Relaxed structures: 4H SiC(11-20) on Pnma SrCaSn(100)

1 cell of SiC(11-20) on 1 of SrCaSn(100), with [1-100] along [010]; the film is strained by −3.4% and −4.5% in the plane and +1.7% along its normal. The learned potential PET-MAD placed the film on the substrate, for up to three pairs of terminations. DFT then relaxed up to 6 Å on each side of the interface, with the rest of the substrate held and the rest of the film rigid, and the same atoms of each slab alone.

The interface (48 C, 12 Ca, 48 Si, 12 Sn and 12 Sr atoms), relaxed in r2SCAN+rVV10:
132
Lattice="5.1412 0 0 0 9.6068 0 0 0 57.6" pbc="T T F"
Sr 1.284 7.885 7.29
Ca 1.282 3.959 7.924
Sn 3.857 5.95 8.544
Sn 1.285 1.097 9.135
Ca 3.857 9.056 9.78
Sr 3.857 3.086 10.75
Sr 1.288 6.578 11.18
Ca 1.284 0.694 12.29
Sn 3.856 8.554 12.991
Sn 1.285 3.751 13.224
Ca 3.856 5.484 13.957
Sr 3.856 1.752 15.03
Sr 1.285 7.855 15.394
Ca 1.285 4.123 16.466
Sn 3.856 5.856 17.199
Sn 1.285 1.053 17.433
Ca 3.856 8.927 18.166
Sr 3.856 3.052 19.239
Sr 1.285 6.555 19.602
Ca 1.285 0.68 20.675
Sn 3.856 8.554 21.408
Sn 1.285 3.751 21.641
Ca 3.856 5.484 22.374
Sr 3.856 1.752 23.447
Sr 1.285 7.855 23.811
Ca 1.285 4.123 24.884
Sn 3.856 5.856 25.616
Sn 1.285 1.053 25.85
Ca 3.834 8.91 26.627
Sr 3.909 3.029 27.577
Sr 1.29 6.509 28.056
Ca 1.315 0.51 29.103
Sn 3.786 8.486 29.787
Sn 1.499 3.682 30.012
Ca 3.793 5.535 30.757
Sr 4.104 1.837 31.197
Si 2.526 8.508 32.888
Si 2.56 3.785 32.978
C 4.347 4.346 33.025
C 2.616 6.698 32.951
C 0.819 9.156 33.024
C 2.601 1.977 33.117
Si 1.061 1.223 33.383
Si 4.191 6.051 33.422
C 3.378 9.118 34.531
Si 3.415 1.344 34.623
Si 0.033 3.765 34.579
C 1.766 4.345 34.583
Si 1.797 6.167 34.565
Si 5.128 8.587 34.566
C 0.001 1.944 34.666
C 0.077 6.77 34.686
Si 2.565 8.561 36.142
Si 0.852 1.352 36.23
C 2.593 1.93 36.199
Si 2.612 3.759 36.161
C 4.36 4.33 36.174
Si 4.35 6.16 36.232
C 2.608 6.735 36.17
C 0.815 9.134 36.171
Si 0.043 3.764 37.744
C 1.789 4.33 37.736
Si 1.777 6.161 37.74
Si 0.001 8.569 37.742
C 3.394 9.13 37.727
Si 3.416 1.354 37.753
C 0.014 1.94 37.764
C 0.038 6.744 37.767
Si 0.849 1.358 39.31
C 2.592 1.935 39.31
Si 2.614 3.763 39.312
C 4.358 4.328 39.312
Si 4.339 6.16 39.311
C 2.596 6.738 39.311
Si 2.575 8.567 39.31
C 0.832 9.132 39.31
Si 3.42 1.358 40.873
C 0.021 1.935 40.874
Si 0.044 3.763 40.875
C 1.787 4.328 40.875
Si 1.768 6.16 40.874
C 0.025 6.738 40.874
Si 0.005 8.567 40.873
C 3.402 9.132 40.873
Si 0.849 1.358 42.437
C 2.592 1.935 42.437
Si 2.614 3.763 42.438
C 4.358 4.328 42.438
Si 4.339 6.16 42.437
C 2.596 6.738 42.438
Si 2.575 8.567 42.437
C 0.832 9.132 42.437
Si 3.42 1.358 44
C 0.021 1.935 44
Si 0.044 3.763 44.002
C 1.787 4.328 44.002
Si 1.768 6.16 44.001
C 0.025 6.738 44.001
Si 0.005 8.567 44
C 3.402 9.132 44
Si 0.841 1.358 45.568
C 2.586 1.936 45.556
Si 2.624 3.764 45.563
C 4.368 4.329 45.562
Si 4.347 6.161 45.569
C 2.602 6.739 45.555
Si 2.566 8.567 45.562
C 0.821 9.132 45.561
Si 3.407 1.355 47.109
C 0.014 1.932 47.137
Si 0.07 3.761 47.113
C 1.818 4.327 47.131
Si 1.782 6.157 47.109
C 0.034 6.734 47.137
Si 5.118 8.564 47.112
C 3.371 9.131 47.131
Si 0.815 1.359 48.746
C 2.555 1.948 48.683
Si 2.656 3.77 48.728
C 4.394 4.335 48.697
Si 4.373 6.16 48.744
C 2.633 6.751 48.682
Si 2.531 8.573 48.727
C 0.793 9.139 48.696
Si 3.551 1.254 50.047
Si 1.637 6.055 50.044
Si 0.26 3.636 50.075
Si 4.926 8.441 50.072
C 0.002 1.929 50.328
C 1.86 4.347 50.269
C 0.047 6.734 50.323
C 3.327 9.152 50.265

The strained slab of 4H SiC(11-20) alone (48 C and 48 Si atoms), relaxed in r2SCAN+rVV10:
96
Lattice="5.1412 0 0 0 9.6068 0 0 0 30.72" pbc="T T F"
C 2.59 1.928 6.662
C 4.425 4.358 6.738
C 2.604 6.732 6.663
C 0.769 9.161 6.738
Si 2.816 3.652 6.911
Si 2.379 8.456 6.91
Si 0.981 1.264 6.962
Si 4.213 6.067 6.962
Si 3.389 1.362 8.257
C 5.132 1.952 8.331
Si 0.079 3.776 8.285
C 1.824 4.336 8.304
Si 1.804 6.166 8.257
C 0.062 6.755 8.331
Si 5.115 8.579 8.285
C 3.37 9.139 8.304
Si 0.84 1.358 9.902
C 2.589 1.933 9.874
Si 2.641 3.76 9.896
C 4.389 4.331 9.883
Si 4.354 6.161 9.903
C 2.605 6.737 9.874
Si 2.553 8.563 9.896
C 0.806 9.135 9.882
Si 3.415 1.361 11.444
C 1.8 4.334 11.449
Si 1.78 6.164 11.444
C 3.395 9.137 11.448
C 0.016 1.941 11.457
Si 0.054 3.767 11.452
C 0.037 6.745 11.457
Si 0 8.57 11.452
Si 0.853 1.361 13.013
C 2.595 1.938 13.014
Si 2.618 3.766 13.015
C 4.361 4.331 13.015
Si 4.342 6.163 13.014
C 2.599 6.741 13.014
Si 2.579 8.569 13.014
C 0.835 9.135 13.013
Si 3.423 1.361 14.577
C 0.025 1.938 14.577
Si 0.047 3.766 14.579
C 1.791 4.331 14.579
Si 1.772 6.163 14.578
C 0.028 6.741 14.578
Si 0.008 8.569 14.577
C 3.405 9.135 14.577
Si 0.853 1.361 16.14
C 2.595 1.938 16.141
Si 2.618 3.766 16.142
C 4.361 4.331 16.142
Si 4.342 6.163 16.141
C 2.599 6.741 16.141
Si 2.579 8.569 16.14
C 0.835 9.135 16.14
Si 3.423 1.361 17.703
C 0.025 1.938 17.704
Si 0.047 3.766 17.705
C 1.791 4.331 17.705
Si 1.772 6.163 17.704
C 0.028 6.741 17.704
Si 0.008 8.569 17.704
C 3.405 9.135 17.703
Si 0.845 1.361 19.272
C 2.589 1.939 19.26
Si 2.627 3.767 19.266
C 4.372 4.332 19.266
Si 4.351 6.164 19.273
C 2.606 6.742 19.259
Si 2.569 8.57 19.266
C 0.824 9.135 19.264
Si 3.41 1.358 20.813
C 0.017 1.935 20.84
Si 0.074 3.764 20.817
C 1.821 4.33 20.835
Si 1.786 6.16 20.812
C 0.037 6.737 20.841
Si 5.121 8.567 20.816
C 3.374 9.134 20.834
Si 0.818 1.362 22.449
C 2.558 1.951 22.386
Si 2.659 3.773 22.432
C 4.398 4.338 22.401
Si 4.376 6.163 22.447
C 2.636 6.754 22.386
Si 2.534 8.576 22.431
C 0.796 9.142 22.399
Si 1.64 6.058 23.747
Si 3.554 1.257 23.751
Si 0.263 3.639 23.779
Si 4.929 8.444 23.775
C 0.005 1.932 24.031
C 1.863 4.35 23.972
C 0.05 6.737 24.026
C 3.33 9.155 23.969
